Relaxed crystal structures

Sr8Bi2Te5 (I4/mmm), relaxed in r2SCAN+rVV10:
{"group": "I4/mmm", "cell": {"a": 9.475, "c": 13.56}, "sites": [["Sr", "8h", 0.2602, 0.2602, 0], ["Sr", "4e", 0, 0, 0.2629], ["Sr", "4d", 0, 0.5, 0.25], ["Bi", "4c", 0, 0.5, 0], ["Te", "8f", 0.25, 0.25, 0.25], ["Te", "2b", 0, 0, 0.5]]}

Bi2Mg8Te5 (I-4m2), relaxed in r2SCAN+rVV10:
{"group": "I-4m2", "cell": {"a": 4.64, "c": 45.221}, "sites": [["Mg", "2a", 0, 0, 0], ["Mg", "2b", 0, 0, 0.5], ["Mg", "4e", 0, 0, 0.0769], ["Mg", "4e", 0, 0, 0.3539], ["Mg", "4e", 0, 0, 0.2154], ["Bi", "4f", 0, 0.5, 0.0388], ["Te", "4f", 0, 0.5, 0.8885], ["Te", "4f", 0, 0.5, 0.1807], ["Te", "2d", 0, 0.5, 0.75]]}

Bi2Mg8Te5 (P3m1), relaxed in r2SCAN+rVV10:
{"group": "P3m1", "cell": {"a": 4.637, "c": 26.493}, "sites": [["Bi", "1a", 0, 0, 0], ["Mg", "1b", "1/3", "2/3", 0.0456], ["Te", "1b", "1/3", "2/3", 0.1505], ["Mg", "1a", 0, 0, 0.1829], ["Te", "1a", 0, 0, 0.2883], ["Mg", "1b", "1/3", "2/3", 0.3211], ["Te", "1b", "1/3", "2/3", 0.4266], ["Mg", "1a", 0, 0, 0.4602], ["Bi", "1a", 0, 0, 0.5686], ["Mg", "1c", "2/3", "1/3", 0.5691], ["Mg", "1a", 0, 0, 0.6769], ["Te", "1b", "1/3", "2/3", 0.7111], ["Mg", "1b", "1/3", "2/3", 0.8164], ["Te", "1c", "2/3", "1/3", 0.8493], ["Mg", "1c", "2/3", "1/3", 0.9541]]}

Bi2Mg10Te7 (Imm2), relaxed in r2SCAN+rVV10:
{"group": "Imm2", "cell": {"a": 13.831, "b": 13.78, "c": 6.548}, "sites": [["Mg", "2a", 0, 0, 0.01], ["Mg", "2a", 0, 0, 0.4887], ["Mg", "4c", 0.336, 0, 0.4928], ["Mg", "4d", 0, 0.3358, 0.4855], ["Mg", "8e", 0.1743, 0.169, -0.0051], ["Bi", "4c", 0.17, 0, 0.2429], ["Te", "4d", 0, 0.1681, 0.7486], ["Te", "8e", 0.1641, 0.3342, 0.2389], ["Te", "2b", 0, 0.5, 0.7397]]}

Sr9Bi2Te6 (Cmcm), relaxed in r2SCAN+rVV10:
{"group": "Cmcm", "cell": {"a": 4.716, "b": 15.774, "c": 35.69}, "sites": [["Sr", "4c", 0, 0.7922, 0.25], ["Sr", "8f", 0, 0.05, 0.1927], ["Sr", "8f", 0, 0.3134, 0.139], ["Sr", "8f", 0, 0.5934, 0.0857], ["Sr", "8f", 0, 0.8643, 0.0279], ["Te", "4c", 0, 0.4411, 0.25], ["Bi", "8f", 0, 0.6863, 0.1728], ["Te", "8f", 0, 0.9532, 0.1131], ["Te", "8f", 0, 0.2275, 0.0553], ["Te", "4b", 0, 0.5, 0]]}

Ba9Bi2Te6 (Cmcm), relaxed in r2SCAN+rVV10:
{"group": "Cmcm", "cell": {"a": 4.959, "b": 16.579, "c": 37.507}, "sites": [["Ba", "4c", 0, 0.7909, 0.25], ["Ba", "8f", 0, 0.047, 0.1933], ["Ba", "8f", 0, 0.3133, 0.1395], ["Ba", "8f", 0, 0.5925, 0.0854], ["Ba", "8f", 0, 0.8642, 0.028], ["Te", "4c", 0, 0.4381, 0.25], ["Bi", "8f", 0, 0.6837, 0.1729], ["Te", "8f", 0, 0.9531, 0.1132], ["Te", "8f", 0, 0.2276, 0.0557], ["Te", "4b", 0, 0.5, 0]]}

Sr9Bi2Te6 (P21/c), relaxed in r2SCAN+rVV10:
{"group": "P2_1/c", "cell": {"a": 8.213, "b": 35.383, "c": 9.451, "beta": 106.7}, "sites": [["Sr", "4e", 0.5855, 0.2513, 0.3967], ["Sr", "4e", 0.0881, 0.1946, 0.0235], ["Sr", "4e", 0.0868, 0.1943, 0.5198], ["Sr", "4e", 0.6353, 0.1423, 0.1634], ["Sr", "4e", 0.6354, 0.1431, 0.6542], ["Sr", "4e", 0.1878, 0.0867, 0.2963], ["Sr", "4e", 0.1833, 0.0841, 0.7966], ["Sr", "4e", 0.7261, 0.0275, 0.432], ["Sr", "4e", 0.7266, 0.0279, 0.9312], ["Bi", "4e", 0.8778, 0.2512, 0.2195], ["Bi", "4e", 0.3682, 0.174, 0.3415], ["Te", "4e", 0.3668, 0.1701, 0.8419], ["Te", "4e", 0.9087, 0.1122, 0.4785], ["Te", "4e", 0.9035, 0.1134, 0.9745], ["Te", "4e", 0.4569, 0.0569, 0.1136], ["Te", "4e", 0.4567, 0.0571, 0.6148], ["Te", "4e", 0.001, 0.0007, 0.2499]]}

Sr9Bi2Te6 (C2/m), relaxed in r2SCAN+rVV10:
{"group": "C2/m", "cell": {"a": 15.757, "b": 4.732, "c": 35.433, "beta": 95.59}, "sites": [["Sr", "2a", 0, 0, 0], ["Sr", "4i", 0.7372, 0, 0.0501], ["Sr", "4i", 0.514, 0, 0.1072], ["Sr", "4i", 0.7866, 0, 0.1619], ["Sr", "4i", 0.0787, 0, 0.2123], ["Sr", "4i", 0.3617, 0, 0.2734], ["Sr", "4i", 0.6448, 0, 0.3296], ["Sr", "4i", 0.9308, 0, 0.3858], ["Sr", "4i", 0.2153, 0, 0.4433], ["Sr", "2d", 0, 0.5, 0.5], ["Bi", "4i", 0.3769, 0, 0.0336], ["Bi", "4i", 0.1595, 0, 0.1174], ["Te", "4i", 0.4321, 0, 0.188], ["Te", "4i", 0.7178, 0, 0.2451], ["Te", "4i", 1.0043, 0, 0.2998], ["Te", "4i", 0.2879, 0, 0.358], ["Te", "4i", 0.5727, 0, 0.4148], ["Te", "4i", 0.8578, 0, 0.4714]]}

Sr9Bi2Te6 (Cmc21), relaxed in r2SCAN+rVV10:
{"group": "Cmc2_1", "cell": {"a": 4.731, "b": 15.734, "c": 35.367}, "sites": [["Sr", "4a", 0, 0.852, 0.028], ["Sr", "4a", 0, 0.5827, 0.0875], ["Sr", "4a", 0, 0.3029, 0.141], ["Sr", "4a", 0, 0.036, 0.1944], ["Sr", "4a", 0, 0.7935, 0.2495], ["Sr", "4a", 0, 0.0529, 0.3053], ["Sr", "4a", 0, 0.3332, 0.3556], ["Sr", "4a", 0, 0.6035, 0.4164], ["Sr", "4a", 0, 0.8748, 0.4724], ["Bi", "4a", 0, 0.6751, 0.1748], ["Bi", "4a", 0, 0.4383, 0.2582], ["Te", "4a", 0, 0.4893, 0.0004], ["Te", "4a", 0, 0.2166, 0.0555], ["Te", "4a", 0, 0.9417, 0.1129], ["Te", "4a", 0, 0.6931, 0.33], ["Te", "4a", 0, 0.9654, 0.3873], ["Te", "4a", 0, 0.2404, 0.4415]]}

Sr9Bi2Te6 (P-4m2), relaxed in r2SCAN+rVV10:
{"group": "P-4m2", "cell": {"a": 4.729, "c": 29.198}, "sites": [["Sr", "1a", 0, 0, 0], ["Bi", "2g", 0, 0.5, 0.0839], ["Sr", "2g", 0, 0.5, 0.8923], ["Sr", "2g", 0, 0.5, 0.2109], ["Te", "2g", 0, 0.5, 0.7827], ["Te", "2g", 0, 0.5, 0.3274], ["Sr", "2g", 0, 0.5, 0.6701], ["Sr", "2g", 0, 0.5, 0.4422], ["Te", "2g", 0, 0.5, 0.5565]]}
